Relaxed point defects in Y2Pt2O7 (Fd-3m)

Each is one defect in a periodic cell, named by the atoms that it adds and removes. Nearby atoms may have rearranged, and its site needn't be the most stable one. Unless it was free, the lattice is the bulk crystal's, which may come from another functional.

One O vacancy (O55Pt16Y16, charge +1, atomic moments summing to 0.6 μB), loosely relaxed in r2SCAN:
87
Lattice="0 10.1853 0 -10.1853 0 0 0 0 10.1853" pbc="T T T"
Pt -5.101 0.002 0.002
Pt -2.54 2.544 0.002
Pt -10.183 5.085 0.002
Y -5.087 5.099 0
Pt -7.643 7.645 0.003
Y -2.553 7.633 0
O -1.268 3.813 0.927
O -6.373 8.918 0.927
O -6.057 1.273 1.273
O -1.58 1.273 1.273
O -3.82 3.465 1.273
O -8.913 4.128 1.274
O -6.72 6.365 1.273
O -3.819 6.366 1.273
O -0.916 6.365 1.273
O -8.913 8.606 1.273
O -3.821 9.27 1.273
O -6.373 3.813 1.622
O -1.268 8.918 1.622
Pt -2.54 0.002 2.544
Pt -5.1 2.544 2.544
Pt -7.642 5.086 2.543
Y -2.554 5.099 2.547
Pt -10.184 7.645 2.544
Y -5.086 7.632 2.547
Y -0.03 2.575 2.575
Y -7.61 10.155 2.576
O -3.82 1.273 3.462
O -8.913 6.366 3.462
O -1.268 0.924 3.813
O -6.372 1.619 3.813
O -8.567 3.814 3.814
O -4.175 3.816 3.815
O -1.263 3.808 3.808
O -6.37 6.011 3.815
O -1.27 6.717 3.815
O -9.262 8.918 3.813
O -6.378 8.922 3.808
O -3.469 8.916 3.815
O -8.913 1.273 4.125
O -3.821 6.365 4.17
Pt -10.183 0.002 5.084
Y -5.087 -0.001 5.099
Pt -7.642 2.544 5.086
Y -2.553 2.547 5.099
Pt -5.096 5.09 5.09
Y -0.001 5.099 5.099
Y -7.639 7.632 5.099
Pt -2.545 7.641 5.09
O -6.371 3.815 6.015
O -1.269 8.916 6.014
O -6.72 1.273 6.365
O -3.819 1.273 6.365
O -0.916 1.272 6.365
O -8.913 3.465 6.366
O -3.821 4.173 6.366
O -8.912 6.366 6.365
O -6.013 6.365 6.366
O -1.625 6.366 6.366
O -3.82 8.561 6.366
O -8.913 9.27 6.365
O -1.27 3.816 6.72
O -6.37 8.916 6.72
Pt -7.643 0.002 7.645
Y -2.554 -0.001 7.632
Pt -10.184 2.543 7.645
Y -5.087 2.546 7.632
Y -7.64 5.099 7.633
Pt -2.546 5.09 7.64
Pt -5.095 7.64 7.641
Y -0.001 7.632 7.632
O -8.913 1.272 8.601
O -3.82 6.365 8.559
O -6.373 0.924 8.918
O -1.268 1.619 8.918
O -9.262 3.813 8.918
O -6.378 3.807 8.924
O -3.469 3.815 8.916
O -1.27 6.011 8.916
O -6.371 6.717 8.916
O -8.567 8.918 8.918
O -4.175 8.916 8.916
O -1.263 8.923 8.924
O -3.82 1.272 9.266
O -8.913 6.365 9.266
Y -7.611 2.575 10.157
Y -0.029 10.156 10.156

One Y vacancy (O56Pt16Y15, charge -2, atomic moments summing to 0.9 μB), loosely relaxed in r2SCAN:
87
Lattice="0 10.1853 0 -10.1853 0 0 0 0 10.1853" pbc="T T T"
Y -2.468 7.717 0.03
O -1.293 3.846 0.906
O -6.339 8.892 0.907
O -8.851 1.333 1.329
O -6.01 1.268 1.264
O -3.83 3.472 1.281
O -8.917 4.175 1.264
O -0.901 6.342 1.292
O -6.713 6.354 1.281
O -3.816 6.369 1.271
O -3.843 9.283 1.292
O -1.753 1.397 1.394
O -8.788 8.432 1.394
O -6.368 3.817 1.616
O -1.393 8.792 1.756
Pt -5.111 2.546 2.544
Y -0.03 2.471 2.467
Pt -7.639 5.074 2.544
Y -2.544 5.093 2.542
Y -5.092 7.64 2.542
Y -7.713 10.155 2.467
Pt -2.559 0 2.561
Pt -10.184 7.626 2.56
O -3.829 1.283 3.462
O -8.902 6.356 3.462
O -1.293 0.905 3.842
O -6.369 1.611 3.813
O -8.574 3.816 3.813
O -4.18 3.819 3.816
O -1.274 3.819 3.817
O -6.366 6.005 3.816
O -1.282 6.714 3.828
O -9.279 8.892 3.842
O -6.366 8.91 3.817
O -3.471 8.903 3.828
O -8.917 1.268 4.166
O -3.817 6.368 4.18
Pt -10.183 0.002 5.09
Y -5.091 0.001 5.09
Pt -7.64 2.545 5.072
Y -2.543 2.546 5.09
Y -10.184 5.094 5.09
Pt -5.094 5.091 5.087
Y -7.639 7.641 5.091
Pt -2.54 7.645 5.106
O -6.365 3.82 6.004
O -1.264 8.92 6.015
O -0.903 1.296 6.338
O -8.889 9.282 6.338
O -6.712 1.286 6.352
O -3.817 1.276 6.363
O -8.899 3.473 6.352
O -3.817 4.187 6.364
O -8.908 6.368 6.364
O -5.997 6.368 6.364
O -1.61 6.372 6.367
O -3.813 8.574 6.367
O -1.279 3.832 6.717
O -6.353 8.906 6.717
Pt -7.623 0.002 7.619
Y -5.089 2.547 7.639
Pt -10.182 2.562 7.619
Y -7.638 5.095 7.638
Pt -2.54 5.111 7.64
Pt -5.074 7.645 7.64
Y -2.468 0.033 7.713
Y -10.152 7.716 7.713
O -8.789 1.396 8.425
O -3.815 6.37 8.562
O -1.393 1.755 8.785
O -8.43 8.791 8.785
O -6.34 0.905 8.887
O -9.279 3.845 8.887
O -6.366 3.819 8.91
O -3.471 3.833 8.899
O -1.265 6.016 8.917
O -6.352 6.714 8.9
O -4.169 8.92 8.917
O -1.33 8.854 8.852
O -3.842 1.296 9.276
O -8.889 6.342 9.276
Pt -5.092 0 10.181
Y -7.714 2.471 10.151
Pt -2.559 2.565 10.182
Y -5.091 5.094 10.183
Pt 0.001 5.093 10.181
Pt -7.621 7.625 10.182

One Pt vacancy (O56Pt15Y16, charge -4), loosely relaxed in r2SCAN:
87
Lattice="0 10.1853 0 -10.1853 0 0 0 0 10.1853" pbc="T T T"
Pt -2.546 2.541 0.001
Pt 0.001 5.091 0
Pt -7.64 7.639 -0.001
Y -2.557 7.626 0.002
Y 0 10.183 -0.001
O -1.28 3.818 0.923
O -6.365 8.904 0.923
O -3.843 3.45 1.227
O -6.733 6.34 1.227
O -3.828 6.355 1.246
O -8.917 1.266 1.266
O -6.068 1.256 1.258
O -1.615 1.265 1.267
O -8.928 4.115 1.258
O -0.92 6.364 1.279
O -8.918 8.567 1.267
O -3.82 9.263 1.278
O -6.352 3.832 1.635
O -1.267 8.917 1.618
Pt -5.066 2.531 2.531
Pt -7.654 5.118 2.531
Pt -0.001 7.639 2.545
Pt -2.545 10.184 2.544
Y -0.002 2.555 2.557
Y -7.627 10.18 2.557
Y -2.673 5.091 2.671
Y -5.092 7.51 2.673
O -3.844 1.226 3.448
O -8.959 6.339 3.447
O -4.079 3.738 3.737
O -6.447 6.105 3.738
O -1.279 0.918 3.819
O -6.351 1.63 3.833
O -8.553 3.832 3.833
O -1.249 3.826 3.829
O -1.227 6.731 3.843
O -9.265 8.904 3.819
O -6.357 8.934 3.829
O -3.451 8.956 3.843
O -8.926 1.257 4.116
O -3.738 6.444 4.078
Pt -7.652 2.53 5.118
Y -2.675 2.671 5.091
Y 0 5.091 5.093
Y -7.513 7.51 5.092
Pt -2.533 7.65 5.065
Pt -10.184 10.184 5.093
Y -5.093 10.183 5.092
O -6.445 3.736 6.105
O -1.258 8.925 6.067
O -6.733 1.225 6.34
O -8.957 3.45 6.341
O -3.829 1.246 6.355
O -0.921 1.277 6.365
O -3.738 4.076 6.446
O -1.632 6.349 6.351
O -8.936 6.354 6.356
O -6.107 6.444 6.445
O -3.833 8.552 6.35
O -8.906 9.262 6.365
O -1.226 3.842 6.738
O -6.34 8.956 6.738
Y -5.091 2.671 7.512
Y -7.511 5.09 7.51
Y -2.557 0.001 7.626
Pt -10.183 2.541 7.638
Y -10.182 7.625 7.627
Pt -7.641 10.184 7.638
Pt -2.533 5.064 7.652
Pt -5.118 7.649 7.65
O -8.918 1.264 8.567
O -3.834 6.348 8.55
O -6.365 0.917 8.905
O -1.267 1.615 8.918
O -9.266 3.818 8.905
O -6.356 3.826 8.937
O -1.258 6.066 8.926
O -8.569 8.917 8.918
O -4.117 8.924 8.925
O -1.268 8.916 8.917
O -3.451 3.841 8.958
O -6.342 6.732 8.957
O -3.82 1.277 9.259
O -8.906 6.364 9.261
Y -7.627 2.556 10.181
Y -5.093 5.091 10.184
Pt -5.092 10.183 10.184

One Pt vacancy (O56Pt15Y16, charge -3, atomic moments summing to 0.9 μB), loosely relaxed in r2SCAN:
87
Lattice="0 10.1853 0 -10.1853 0 0 0 0 10.1853" pbc="T T T"
Pt -2.543 2.541 0
Y -5.093 5.091 -0.001
Pt 0.001 5.091 0
Pt -7.643 7.639 0
Y -2.554 7.63 0.002
Pt -5.092 10.184 0
Y 0 10.183 -0.001
O -1.276 3.815 0.922
O -6.368 8.907 0.922
O -3.845 3.448 1.225
O -6.734 6.338 1.226
O -3.827 6.356 1.243
O -8.916 1.268 1.269
O -6.053 1.263 1.266
O -1.617 1.264 1.266
O -8.92 4.13 1.266
O -0.921 6.365 1.275
O -8.919 8.566 1.266
O -3.818 9.262 1.275
O -1.266 8.917 1.622
O -6.349 3.834 1.652
Pt -5.064 2.54 2.541
Pt -7.642 5.118 2.541
Pt 0.001 7.638 2.542
Pt -2.544 10.183 2.542
Y -0.004 2.552 2.555
Y -2.649 5.089 2.648
Y -5.094 7.534 2.648
Y -7.631 10.179 2.554
O -3.847 1.224 3.445
O -8.959 6.336 3.445
O -4.056 3.732 3.733
O -6.451 6.127 3.733
O -1.276 0.917 3.817
O -6.35 1.648 3.835
O -8.535 3.833 3.835
O -1.244 3.825 3.828
O -1.228 6.732 3.845
O -9.266 8.906 3.817
O -6.358 8.938 3.827
O -3.451 8.955 3.844
O -8.92 1.263 4.135
O -3.735 6.448 4.055
Pt -7.642 2.541 5.12
Y -2.651 2.65 5.091
Y 0 5.09 5.092
Y -7.534 7.533 5.092
Pt -2.545 7.638 5.065
Y -5.093 10.183 5.091
Pt 0.001 10.184 5.092
O -1.265 8.917 6.047
O -6.45 3.733 6.129
O -6.732 1.226 6.339
O -8.957 3.45 6.34
O -1.648 6.348 6.349
O -3.835 8.534 6.349
O -3.827 1.243 6.355
O -0.92 1.275 6.367
O -8.94 6.356 6.356
O -8.909 9.263 6.367
O -3.734 4.053 6.451
O -6.13 6.449 6.45
O -1.225 3.845 6.74
O -6.338 8.958 6.74
Y -5.09 2.647 7.536
Y -7.536 5.092 7.536
Pt -7.642 -0.001 7.64
Y -2.553 0.002 7.629
Pt 0.001 2.542 7.641
Pt -2.544 5.064 7.641
Y -10.181 7.629 7.63
Pt -5.119 7.639 7.641
O -3.837 6.347 8.533
O -8.919 1.264 8.563
O -6.367 0.918 8.908
O -1.266 1.616 8.918
O -9.265 3.816 8.909
O -6.358 3.825 8.94
O -1.265 6.05 8.918
O -8.567 8.917 8.918
O -4.133 8.918 8.918
O -1.269 8.914 8.915
O -3.449 3.843 8.958
O -6.34 6.734 8.958
O -3.816 1.274 9.26
O -8.909 6.366 9.26
Y -7.631 2.552 10.181

One interstitial Y atom (O56Pt16Y17, charge +2, atomic moments summing to 0.9 μB), loosely relaxed in r2SCAN:
89
Lattice="0 10.1853 0 -10.1853 0 0 0 0 10.1853" pbc="T T T"
Pt -2.555 2.575 0.007
Pt -7.61 7.628 0.008
O -1.256 3.843 0.879
O -6.341 8.928 0.879
O -0.845 6.471 1.164
O -3.713 9.34 1.164
O -6.03 1.203 1.258
O -8.91 1.274 1.279
O -1.614 1.316 1.272
O -3.87 3.502 1.322
O -8.982 4.154 1.258
O -6.682 6.314 1.322
O -3.814 6.37 1.272
O -8.869 8.571 1.273
O -1.217 8.967 1.603
O -6.521 3.663 1.713
Y -2.153 5.21 2.425
Y -4.974 8.031 2.425
Pt -2.496 0.029 2.53
Pt -10.155 7.688 2.53
Pt -5.125 2.394 2.575
Y -0.004 2.501 2.565
Pt -7.791 5.06 2.575
Y -5.095 5.089 2.555
Y -7.684 10.181 2.565
O -3.812 1.208 3.47
O -8.976 6.372 3.471
O -1.273 0.924 3.838
O -1.284 3.833 3.804
O -1.255 6.756 3.794
O -9.26 8.911 3.838
O -6.351 8.9 3.804
O -3.429 8.929 3.794
O -6.401 1.532 3.855
O -8.652 3.783 3.855
O -4.255 3.663 3.975
O -6.521 5.93 3.975
O -3.872 6.313 4.148
O -8.924 1.26 4.194
Pt -7.659 2.525 5.116
Y -2.533 2.536 5.105
Y -0.004 5.072 5.137
Pt -2.555 7.629 5.064
Y -7.649 7.651 5.105
Y -5.113 10.181 5.137
Pt -0.009 10.175 5.103
Pt -5.122 5.063 5.249
O -1.292 8.892 5.992
O -6.397 3.787 6.106
O -1.614 6.363 6.322
O -3.821 8.571 6.322
O -6.732 1.259 6.38
O -3.824 1.273 6.36
O -0.923 1.264 6.375
O -8.925 3.452 6.38
O -3.802 4.151 6.436
O -8.911 6.36 6.36
O -6.033 6.382 6.436
O -8.921 9.262 6.375
O -1.27 3.801 6.716
O -6.384 8.914 6.716
Y -2.528 0.021 7.617
Y -5.108 2.501 7.643
Pt -0.009 2.536 7.648
Y -7.684 5.076 7.643
Pt -2.493 5.104 7.611
Y -10.164 7.656 7.617
Pt -5.08 7.692 7.61
Pt -7.649 10.176 7.647
O -3.713 6.472 8.48
O -8.923 1.262 8.559
O -6.385 0.925 8.909
O -1.292 1.644 8.931
O -9.26 3.8 8.909
O -6.351 3.834 8.924
O -3.427 3.845 8.897
O -1.217 6.044 8.855
O -6.34 6.758 8.896
O -8.54 8.892 8.931
O -1.24 8.944 8.881
O -4.141 8.967 8.855
O -3.821 1.315 9.254
O -8.869 6.364 9.253
Y -4.972 5.213 9.792
Pt -5.081 0.027 10.131
Pt -10.157 5.104 10.131
Y -2.483 7.702 10.12
Y -10.163 0.021 10.167
Y -7.653 2.532 10.169

One interstitial Pt atom (O56Pt17Y16, charge +4), loosely relaxed in r2SCAN:
89
Lattice="0 10.1853 0 -10.1853 0 0 0 0 10.1853" pbc="T T T"
O -1.273 3.819 0.891
O -6.366 8.911 0.892
O -5.975 1.212 1.205
O -3.759 3.434 1.211
O -8.971 4.209 1.206
O -6.751 6.425 1.21
O -8.896 1.289 1.284
O -1.612 1.268 1.264
O -3.835 6.35 1.285
O -0.927 6.368 1.265
O -8.916 8.572 1.264
O -3.817 9.258 1.265
O -1.274 8.91 1.589
O -6.37 3.816 1.738
Pt -4.893 2.348 2.343
Pt -7.835 5.29 2.345
Y -0.066 2.508 2.502
Y -2.475 5.134 2.5
Y -5.052 7.707 2.501
Pt -0.031 7.671 2.527
Y -7.678 10.116 2.501
Pt -2.513 10.153 2.527
O -3.755 1.213 3.424
O -8.971 6.43 3.425
O -1.27 0.895 3.813
O -6.363 1.733 3.816
O -8.457 3.82 3.812
Pt -6.366 3.817 3.817
O -4.294 3.814 3.822
O -1.276 3.82 3.816
O -6.368 5.895 3.817
O -1.273 6.742 3.814
O -9.291 8.915 3.813
O -6.366 8.91 3.816
O -3.443 8.912 3.814
O -8.97 1.214 4.205
O -3.758 6.425 4.2
Y -2.475 2.505 5.13
Y -0.067 5.133 5.127
Y -7.68 7.709 5.13
Pt -2.514 7.671 5.103
Y -5.052 10.117 5.127
Pt -0.033 10.152 5.102
Pt -7.836 2.35 5.286
Pt -4.893 5.293 5.286
O -6.365 3.821 5.905
O -1.274 8.912 6.052
O -3.835 1.289 6.345
O -8.896 6.35 6.345
O -6.755 1.215 6.42
O -0.93 1.266 6.367
O -8.972 3.43 6.42
O -3.756 4.21 6.421
O -5.976 6.431 6.42
O -1.612 6.37 6.365
O -3.815 8.572 6.365
O -8.919 9.255 6.366
O -1.271 3.821 6.742
O -6.364 8.917 6.741
Y -0.01 7.648 7.645
Y -2.537 10.175 7.645
Y -5.052 2.508 7.702
Pt -0.032 2.529 7.666
Y -7.677 5.133 7.702
Pt -2.516 5.109 7.664
Pt -5.078 7.671 7.665
Pt -7.658 10.155 7.664
O -8.919 1.267 8.567
O -3.817 6.369 8.564
O -6.365 0.894 8.904
O -1.274 1.583 8.908
O -9.291 3.82 8.904
O -6.365 3.82 8.911
O -3.442 3.82 8.909
O -1.274 6.043 8.909
O -6.365 6.743 8.909
O -8.601 8.912 8.907
O -4.141 8.911 8.908
O -1.277 8.908 8.911
O -3.816 1.268 9.248
O -8.917 6.37 9.247
Y -7.68 2.506 10.112
Pt -2.516 2.53 10.15
Y -5.053 5.133 10.114
Pt -0.03 5.107 10.149
Pt -7.656 7.669 10.15
Pt -5.08 10.154 10.148
Y -2.539 7.647 10.172
Y -0.011 10.175 10.171

One interstitial Pt atom (O56Pt17Y16, charge +2), loosely relaxed in r2SCAN:
89
Lattice="0 10.1853 0 -10.1853 0 0 0 0 10.1853" pbc="T T T"
Pt -2.56 2.571 0.022
O -1.288 3.862 0.918
O -6.337 8.852 0.889
O -6.791 6.275 1.127
O -3.777 6.349 1.245
O -0.85 6.47 1.219
O -3.781 9.253 1.23
O -6.008 1.155 1.32
O -8.919 1.276 1.279
O -1.633 1.283 1.275
O -9.016 4.182 1.306
O -8.891 8.584 1.252
O -3.712 3.264 1.543
O -1.23 8.94 1.627
O -6.623 3.499 1.796
Pt -4.806 4.821 2.163
Pt -7.71 5.055 2.509
Pt -10.119 7.692 2.546
Y -5.055 7.755 2.52
Y -7.669 10.161 2.535
Pt -2.528 10.16 2.543
Y -0.015 2.516 2.567
Y -2.184 5.263 2.568
Pt -5.145 2.319 2.676
O -8.798 6.449 3.444
O -3.839 1.125 3.515
O -6.093 5.811 3.513
O -1.301 0.917 3.836
O -8.598 3.846 3.85
O -3.432 8.841 3.781
O -6.357 8.884 3.813
O -9.26 8.961 3.832
O -6.455 1.509 3.882
O -1.255 3.827 3.859
O -1.142 6.768 3.886
O -4.3 3.483 4.131
O -8.945 1.302 4.186
O -3.694 6.263 4.21
Pt -0.014 0.027 5.107
Y -2.517 2.529 5.143
Pt -7.663 2.556 5.11
Y -10.166 5.085 5.146
Pt -5.065 5.052 5.136
Pt -2.51 7.631 5.108
Y -7.694 7.748 5.137
Y -5.099 10.167 5.138
O -6.409 3.854 6.041
O -1.275 8.939 6.029
O -5.997 6.463 6.22
O -3.799 8.585 6.324
O -6.733 1.314 6.4
O -3.836 1.278 6.393
O -0.926 1.276 6.394
O -8.932 3.475 6.377
O -8.916 6.406 6.355
O -1.603 6.372 6.385
O -8.917 9.31 6.369
O -3.882 4.206 6.491
O -1.301 3.826 6.748
O -6.394 8.969 6.704
Pt -5.1 7.71 7.549
Y -2.552 0.025 7.642
Y -7.706 5.087 7.601
Y -0.007 7.678 7.635
Pt -7.661 0.039 7.653
Y -5.116 2.536 7.661
Pt -0.02 2.562 7.653
Pt -2.537 5.126 7.655
O -3.748 6.514 8.47
O -8.938 1.294 8.568
O -6.474 6.812 8.739
O -1.315 1.675 8.917
O -9.287 3.832 8.92
O -6.4 3.859 8.908
O -1.257 6.045 8.898
O -1.277 8.946 8.915
O -8.592 8.956 8.906
O -4.188 8.951 8.86
O -6.391 0.93 8.95
O -3.488 3.898 8.991
O -8.941 6.388 9.229
O -3.838 1.304 9.285
Y -5.146 5.369 9.773
Pt -7.676 7.652 10.141
Y -0.004 0.036 10.18
Y -7.67 2.543 10.17
Pt -0.004 5.121 10.165
Y -2.5 7.694 10.155
Pt -5.092 10.171 10.172

One interstitial Pt atom (O56Pt17Y16, charge +3, atomic moments summing to 0.9 μB), loosely relaxed in r2SCAN:
89
Lattice="0 10.1853 0 -10.1853 0 0 0 0 10.1853" pbc="T T T"
Pt -2.559 2.571 0.017
O -1.29 3.861 0.918
O -6.34 8.857 0.888
O -6.803 6.284 1.146
O -0.845 6.466 1.218
O -3.784 9.258 1.233
O -5.989 1.162 1.326
O -8.913 1.279 1.279
O -1.633 1.281 1.27
O -9.017 4.185 1.302
O -3.781 6.339 1.256
O -8.889 8.576 1.252
O -3.718 3.264 1.532
O -1.233 8.938 1.634
O -6.608 3.525 1.802
Pt -4.826 4.81 2.157
Pt -7.72 5.055 2.51
Pt -10.121 7.692 2.544
Y -5.058 7.761 2.526
Y -7.672 10.16 2.54
Pt -2.529 10.162 2.539
Y -0.018 2.511 2.568
Y -2.177 5.26 2.567
Pt -5.139 2.324 2.68
O -8.795 6.455 3.432
O -3.841 1.126 3.502
O -6.102 5.803 3.518
O -1.304 0.913 3.835
O -3.429 8.845 3.782
O -6.359 8.888 3.816
O -9.265 8.958 3.831
O -6.45 1.514 3.885
O -8.597 3.847 3.852
O -1.258 3.826 3.861
O -1.141 6.769 3.884
O -4.294 3.5 4.124
O -8.943 1.299 4.189
O -3.719 6.273 4.212
Pt -0.018 0.022 5.104
Pt -7.664 2.555 5.113
Pt -5.063 5.049 5.139
Y -10.166 5.084 5.149
Pt -2.511 7.626 5.104
Y -7.696 7.752 5.137
Y -5.103 10.165 5.144
Y -2.505 2.524 5.153
O -6.407 3.855 6.04
O -1.277 8.932 6.021
O -5.979 6.469 6.209
O -3.796 8.577 6.323
O -6.734 1.314 6.402
O -3.835 1.279 6.39
O -0.918 1.273 6.397
O -8.933 3.471 6.377
O -8.913 6.405 6.353
O -1.605 6.37 6.382
O -8.917 9.315 6.37
O -3.877 4.209 6.49
O -6.395 8.966 6.708
O -1.296 3.828 6.756
Pt -5.098 7.71 7.548
Y -2.551 0.024 7.643
Y -7.712 5.083 7.601
Y -0.005 7.678 7.633
Pt -7.657 0.036 7.657
Y -5.115 2.534 7.665
Pt -0.022 2.562 7.657
Pt -2.535 5.124 7.656
O -3.741 6.517 8.463
O -8.937 1.294 8.564
O -6.476 6.816 8.733
O -1.312 1.673 8.919
O -9.294 3.834 8.916
O -6.4 3.862 8.913
O -1.253 6.036 8.894
O -4.202 8.949 8.865
O -1.279 8.942 8.917
O -8.585 8.953 8.908
O -6.391 0.928 8.955
O -3.487 3.898 8.99
O -8.941 6.386 9.233
O -3.834 1.301 9.284
Y -5.14 5.375 9.756
Pt -7.675 7.65 10.141
Y -0.003 0.035 10.179
Y -7.676 2.542 10.161
Pt -0.007 5.117 10.163
Y -2.5 7.693 10.158
Pt -5.09 10.174 10.175

O in place of one Y atom (O57Pt16Y15, charge +1, atomic moments summing to 1.8 μB), loosely relaxed in r2SCAN:
88
Lattice="0 10.1853 0 -10.1853 0 0 0 0 10.1853" pbc="T T T"
Pt -5.109 0.002 0
Pt -10.183 5.076 0
Y -2.479 7.706 0.006
O -9.863 0.326 0.326
O -1.288 3.827 0.913
O -6.358 8.897 0.913
O -9.066 1.118 1.118
O -6.081 1.27 1.265
O -3.837 3.45 1.262
O -8.915 4.104 1.265
O -6.735 6.348 1.262
O -0.904 6.34 1.288
O -3.816 6.369 1.263
O -3.845 9.281 1.289
O -1.782 1.405 1.401
O -8.78 8.402 1.401
O -6.377 3.808 1.625
O -1.361 8.824 1.773
Pt -5.121 2.532 2.532
Y -0.073 2.555 2.548
Pt -7.653 5.064 2.532
Y -2.567 5.101 2.543
Y -5.084 7.618 2.543
Y -7.63 10.112 2.549
Pt -0.002 7.627 2.553
Pt -2.558 10.183 2.553
O -3.835 1.264 3.432
O -8.921 6.35 3.433
O -1.288 0.912 3.825
O -6.377 1.606 3.806
O -8.579 3.808 3.806
O -4.19 3.805 3.804
O -1.28 3.82 3.817
O -6.38 5.995 3.804
O -1.279 6.731 3.815
O -9.273 8.897 3.825
O -6.365 8.904 3.817
O -3.454 8.906 3.816
O -8.916 1.269 4.096
O -3.82 6.365 4.182
Pt -10.182 0.003 5.073
Pt -7.651 2.533 5.062
Y -2.562 2.549 5.105
Pt -5.101 5.083 5.083
Y -0.012 5.106 5.108
Y -7.636 7.623 5.105
Pt -2.537 7.648 5.104
Y -5.08 10.173 5.108
O -6.38 3.805 5.999
O -1.259 8.926 6.009
O -0.902 1.292 6.335
O -8.892 9.283 6.335
O -6.734 1.269 6.351
O -3.817 1.268 6.362
O -8.916 3.45 6.351
O -3.821 4.188 6.366
O -8.916 6.368 6.362
O -5.997 6.364 6.366
O -1.62 6.372 6.368
O -3.813 8.565 6.368
O -1.275 3.826 6.731
O -6.359 8.91 6.731
Y -5.082 2.545 7.62
Pt 0 2.554 7.623
Y -7.64 5.103 7.62
Pt -2.538 5.107 7.644
Pt -5.078 7.647 7.644
Pt -7.63 10.184 7.623
Y -2.482 0.004 7.699
Y -10.181 7.704 7.699
O -8.8 1.385 8.423
O -3.815 6.37 8.552
O -1.386 1.776 8.801
O -8.409 8.798 8.801
O -6.356 0.91 8.894
O -9.275 3.828 8.894
O -6.369 3.816 8.908
O -3.454 3.819 8.908
O -1.261 6.007 8.923
O -6.367 6.731 8.908
O -4.178 8.924 8.923
O -1.304 8.881 8.879
O -3.846 1.288 9.277
O -8.897 6.339 9.277
Y -7.641 2.544 10.098
Pt -2.557 2.55 10.183
Y -5.077 5.108 10.169
Pt -7.635 7.627 10.183

O in place of one Y atom (O57Pt16Y15, charge +3), loosely relaxed in r2SCAN:
88
Lattice="0 10.1853 0 -10.1853 0 0 0 0 10.1853" pbc="T T T"
Y -7.708 2.481 0
Y -5.114 5.077 0.004
Y -2.556 7.633 0.048
O -1.29 3.834 0.9
O -6.353 8.898 0.9
O -8.888 1.303 1.304
O -6.006 1.254 1.259
O -3.818 3.427 1.262
O -8.936 4.184 1.26
O -6.761 6.369 1.263
O -3.824 6.364 1.261
O -0.92 6.363 1.273
O -3.827 9.269 1.273
O -1.79 1.359 1.356
O -8.819 8.394 1.367
O -6.369 3.82 1.655
O -1.39 8.798 1.794
Y -7.704 0.002 2.489
Pt -5.114 2.529 2.532
Y 0 2.486 2.491
Pt -7.661 5.074 2.533
Pt -0.008 7.638 2.543
Pt -2.553 10.181 2.543
Y -2.552 5.082 2.556
Y -5.108 7.635 2.555
O -3.82 1.266 3.412
O -8.924 6.369 3.41
O -1.296 0.896 3.838
O -6.371 1.628 3.822
O -8.566 3.819 3.822
O -4.204 3.814 3.809
O -1.278 3.818 3.82
O -6.376 5.984 3.81
O -1.267 6.752 3.818
O -9.294 8.894 3.838
O -6.372 8.912 3.819
O -3.437 8.923 3.819
O -8.934 1.254 4.174
O -3.814 6.375 4.179
Y -5.116 0.004 5.076
Pt -7.661 2.53 5.076
Y -2.554 2.559 5.079
Pt -5.094 5.095 5.092
Y -0.001 5.075 5.077
Y -7.631 7.634 5.077
Pt -2.542 7.648 5.114
Pt -0.013 10.177 5.106
O -6.376 3.814 5.994
O -1.28 8.908 6.075
O -6.765 1.267 6.376
O -3.828 1.273 6.358
O -0.92 1.28 6.359
O -8.926 3.423 6.377
O -3.817 4.192 6.374
O -8.915 6.361 6.358
O -5.998 6.372 6.373
O -1.627 6.364 6.362
O -3.826 8.564 6.363
O -8.907 9.271 6.356
O -1.268 3.822 6.767
O -6.368 8.92 6.765
Y -2.562 0.05 7.623
Pt -0.007 2.544 7.641
Y -5.112 2.558 7.635
Y -7.631 5.076 7.635
Pt -2.541 5.114 7.646
Y -10.133 7.631 7.626
Pt -5.078 7.649 7.647
Pt -7.642 10.18 7.64
O -8.827 1.36 8.393
O -3.827 6.364 8.536
O -1.395 1.785 8.798
O -8.401 8.788 8.792
O -6.356 0.897 8.901
O -9.291 3.832 8.902
O -6.374 3.814 8.921
O -3.438 3.821 8.924
O -1.279 6.063 8.907
O -6.371 6.749 8.919
O -4.125 8.909 8.909
O -1.122 9.063 9.057
O -3.83 1.277 9.264
O -8.91 6.357 9.265
O -0.392 9.909 9.892
Pt -2.553 2.544 10.181
Pt -0.012 5.106 10.176
Pt -7.642 7.637 10.18
Pt -5.084 10.177 10.175
